Relaxed structures: amorphous Ti71Nb9Te20 oxide

A learned potential made each cell by melting and quenching, and DFT then relaxed it at 0 K.

A cell of the glass, with its volume free (Nb4O68Te6Ti23), relaxed in r2SCAN+rVV10:
101
Lattice="10.9467 0 0 0 10.9467 0 0 0 10.9467" pbc="T T T"
O 9.815 3.748 0.248
Ti 4.729 9.449 0.482
Ti 1.685 9.888 0.641
O 6.889 5.936 0.665
Ti 5.554 4.58 0.765
Ti 10.812 5.25 0.816
O 8.041 0.655 0.978
O 6.559 8.897 1.147
Ti 8.472 2.722 1.172
O 8.849 8.494 1.209
O 1.484 4.869 1.344
O 0.69 0.291 1.377
O 6.768 3.272 1.432
O 3.256 9.704 1.527
O 5.408 0.005 1.6
O 0.948 8.463 1.739
O 4.072 4.398 1.877
Te 3.087 6.078 1.912
Ti 7.983 10.101 2
O 10.053 6.314 2.133
Ti 10.296 8.279 2.396
O 9.381 1.842 2.607
O 4.858 6.84 2.626
O 9.694 10.1 2.843
O 3.515 1.428 2.906
O 8.906 4.153 2.914
Ti 0.023 0.714 2.966
Te 5.438 1.046 3.138
O 0.934 2.448 3.251
O 7.669 6.74 3.515
O 7.076 10.404 3.57
O 2.593 5.708 3.732
Te 2.623 2.771 3.929
O 5.839 4.546 3.861
Nb 9.323 5.728 3.988
Ti 5.989 6.443 3.98
O 1.296 10.872 4.012
O 10.2 7.723 4.178
Ti 8.928 2.689 4.286
O 0.078 5.15 4.538
O 7.275 2.177 4.661
O 5.012 0.133 4.793
O 9.967 1.35 5.028
Ti 1.675 5.698 5.279
O 5.797 8.093 5.287
Ti 6.688 9.693 5.308
Ti 6.43 3.761 5.376
O 8.472 4.27 5.362
O 2.517 1.711 5.53
O 2.863 9.318 5.532
O 8.417 9.212 5.734
Ti 1.797 10.767 5.712
O 6.315 5.737 5.843
O 9.067 6.523 5.93
O 5.029 2.746 6.041
O 3.605 6.544 6.043
Ti 9.968 8.314 5.976
O 0.059 9.903 5.985
O 1.046 7.227 6.084
O 1.827 4.161 6.247
Ti 10.13 0.587 6.742
Ti 5.04 0.917 6.66
Ti 2.624 8.031 6.745
O 6.36 10.629 6.82
Ti 5.243 6.958 6.88
O 0.869 1.041 7.167
Nb 8.018 5.571 7.231
O 3.544 0.227 7.397
Ti 1.859 2.761 7.375
O 6.794 4.015 7.405
O 9.237 2.085 7.586
O 4.308 8.258 7.843
O 10.165 7.787 7.904
O 7.048 6.931 7.963
O 1.77 9.173 8.018
O 9.555 10.374 8.07
O 3.371 3.066 8.235
O 5.729 1.792 8.343
Ti 5.091 3.748 8.301
O 4.758 5.646 8.263
O 0.571 3.287 8.632
O 9.116 4.814 8.558
O 2.204 6.73 8.627
Ti 3.164 10.142 8.98
Nb 9.724 3.017 9.096
Nb 0.588 7.727 9.103
O 7.439 10.92 9.386
Ti 3.888 6.944 9.489
Te 9.314 10.569 9.905
O 10.189 1.265 10.011
O 4.827 10.548 9.972
O 2.173 0.088 10.07
Te 6.328 1.325 10.106
O 7.914 2.558 10.135
O 5.418 3.718 10.087
O 5.473 7.913 10.236
O 3.114 8.59 10.288
O 0.323 9.165 10.256
O 0.018 6.385 10.361
Te 7.277 7.604 10.837
O 4.102 5.834 10.87

A cell of the glass, with its volume free (Nb4O68Te6Ti23), relaxed in r2SCAN+rVV10:
101
Lattice="10.9461 0 0 0 10.9461 0 0 0 10.9461" pbc="T T T"
Nb 8.94 6.502 0.229
O 5.094 7.271 0.171
Ti 3.585 6.336 0.442
Ti 7.092 9.899 0.362
O 9.769 2.344 0.668
Ti 1.681 0.593 0.83
O 8.007 0.612 0.753
Nb 0.272 3.548 0.755
O 9.901 5.051 0.852
O 9.897 8.121 0.908
O 3.583 0.872 1.12
O 1.546 9.866 1.42
O 7.918 6.478 1.965
Ti 0.012 9.014 2.047
O 7.073 9.273 2.029
O 1.06 1.659 2.172
Ti 8.37 1.922 2.247
O 7.491 3.467 2.197
O 1.167 4.471 2.181
O 3.495 6.116 2.218
Te 4.678 1.827 2.334
O 3.771 3.417 2.289
O 10.188 10.627 2.634
O 1.148 7.814 2.932
Ti 2.674 4.749 3.114
Ti 7.969 8.099 3.102
Ti 7.515 5.086 3.244
O 9.789 2.406 3.322
O 7.616 0.919 3.63
Ti 10.873 1.031 3.582
O 9.713 8.278 3.563
O 3.731 1.024 3.775
O 5.81 4.677 3.978
O 8.97 4.945 4.211
O 7.143 6.878 4.229
Te 0.235 6.868 4.282
Te 4.991 9.5 4.475
O 2.553 3.572 4.643
O 2.001 5.933 4.58
O 7.281 9.213 4.557
O 1.181 1.15 5.027
O 3.124 9.551 4.952
Ti 7.9 0.084 5.249
O 9.78 0.384 5.331
Ti 3.034 1.829 5.337
O 5.739 10.887 5.51
O 4.799 2.679 5.728
Ti 5.744 4.359 5.71
O 0.611 8.123 5.66
O 7.489 3.815 5.885
O 5.261 8.244 5.862
Ti 7.289 7.694 6.003
Ti 1.944 4.627 6.132
Ti 9.209 4.996 6.16
O 0.148 5.06 6.202
O 3.924 5.228 6.227
O 8.879 6.81 6.239
Ti 2.035 9.069 6.302
O 6.248 6.093 6.5
O 7.397 1.244 6.622
O 8.176 9.512 6.634
O 3.589 0.778 6.659
Nb 0.049 1.284 6.695
O 9.795 2.637 6.671
O 1.685 2.77 6.821
Ti 5.392 1.27 6.942
Ti 4.502 6.752 7.003
O 1.289 10.507 7.184
O 2.942 7.871 7.264
Ti 7.985 2.925 7.601
O 8.673 4.589 7.868
O 6.061 2.948 7.974
O 2.217 4.829 8.03
O 7.037 8.025 8.154
O 9.972 10.939 8.244
Te 8.737 9.144 8.385
O 5.266 0.412 8.569
O 0.638 1.667 8.621
O 4.87 6.398 8.717
Nb 1.805 3.191 8.92
O 3.692 2.667 9.027
Te 0.928 6.845 9.078
Ti 0.909 10.569 9.081
O 8.536 2.239 9.234
O 0.755 8.764 9.18
O 7.944 10.451 9.549
O 10.069 6.69 9.613
Te 5.198 3.677 9.745
Ti 6.324 7.078 9.733
O 2.565 0.048 9.878
O 0.574 4.361 9.925
Ti 4.409 0.548 10.116
Ti 9.216 0.949 10.202
O 7.432 5.727 10.211
O 7.631 8.191 10.628
O 0 0.175 10.665
O 3.752 4.653 10.742
O 1.909 6.878 10.673
O 5.41 2.131 10.829
O 1.672 2.475 10.84
O 5.365 10.194 10.935

A cell of the glass, with its volume free (Nb4O68Te6Ti23), relaxed in r2SCAN+rVV10:
101
Lattice="10.7858 0 0 0 10.7858 0 0 0 10.7858" pbc="T T T"
O 3.172 3.019 0.194
O 8.923 0.162 0.284
Ti 3.538 1.091 0.38
O 5.41 6.837 0.486
Ti 9.556 1.885 1
O 0.099 7.425 1.003
Ti 9.977 9.221 0.985
O 8.355 3.176 1.082
Ti 7.338 7.592 1.137
O 0.52 2.37 1.211
Ti 1.606 3.779 1.229
Ti 4.826 3.86 1.17
O 8.163 5.887 1.174
O 3.619 5.254 1.519
O 4.993 2.009 1.586
O 6.661 0.054 1.724
O 0.336 5.052 1.707
O 2.996 0.24 1.831
O 4.281 8.628 1.794
O 8.53 8.735 1.982
O 0.547 9.899 2.031
Ti 2.479 9.206 2.087
Ti 7.831 4.458 2.321
Ti 4.402 6.756 2.26
O 6.038 4.578 2.477
O 2.43 7.232 2.552
O 9.2 1.002 2.653
O 6.331 7.28 2.685
Ti 0.777 6.472 2.83
O 2.282 3.505 2.947
Te 5.628 0.791 3.096
O 6.833 2.244 3.532
O 9.068 3.429 3.628
O 10.684 7.773 3.66
O 8.257 5.704 3.781
O 2.322 9.548 3.867
O 0.731 1.719 4.041
Ti 0.834 10.735 3.984
O 4.584 6.538 4.197
Te 8.545 1.646 4.282
O 0.472 5.228 4.286
Ti 6.612 6.495 4.441
O 6.915 10.646 4.397
O 9.993 10.178 4.616
Nb 1.604 3.406 4.707
Te 9.334 8.431 4.932
Ti 9.487 4.772 5.024
O 3.06 4.656 5.25
O 6.615 7.985 5.351
O 4.414 9.526 5.558
O 6.209 5.29 5.781
O 2.416 7.391 5.752
O 1.572 10.731 5.812
O 2.537 2.251 5.86
Ti 6.161 9.772 5.948
O 0.042 3.579 5.951
Te 3.884 6.131 5.954
O 8.447 3.539 6.114
O 8.813 6.018 6.239
Ti 2.721 9.348 6.185
O 10.578 8.045 6.305
O 8.315 9.493 6.508
O 5.889 0.757 6.784
Ti 7.538 4.895 7.177
Ti 2.103 1.22 7.339
Ti 0.934 7.087 7.393
O 9.145 1.392 7.486
Ti 9.874 3.066 7.581
O 1.72 5.384 7.558
O 6.314 3.467 7.673
O 6.074 8.999 7.742
O 3.151 10.525 7.717
O 1.972 8.495 7.906
O 0.591 0.175 8.082
Nb 5.525 1.938 8.122
O 1.073 2.76 8.102
Te 7.823 8.462 8.078
O 3.626 2.323 8.292
O 8.999 4.374 8.41
O 6.763 6.112 8.485
O 4.039 4.924 8.621
Nb 2.363 4.063 8.801
O 0.001 6.98 8.93
Nb 9.732 0.428 9.049
O 8.049 10.129 9.003
O 4.359 7.534 9.188
Ti 1.758 9.824 9.329
Ti 5.302 5.904 9.516
O 6.544 1.448 9.647
O 9.938 2.082 9.807
O 2.232 0.698 9.966
O 10.777 9.657 10.011
O 1.441 4.728 10.23
O 8.791 7.744 10.44
O 5.692 4.295 10.513
Te 10.003 6.224 10.537
O 4.809 10.588 10.473
Ti 4.559 8.594 10.598
O 6.545 8.867 10.638
O 2.602 8.942 10.745
Ti 6.815 10.716 10.672
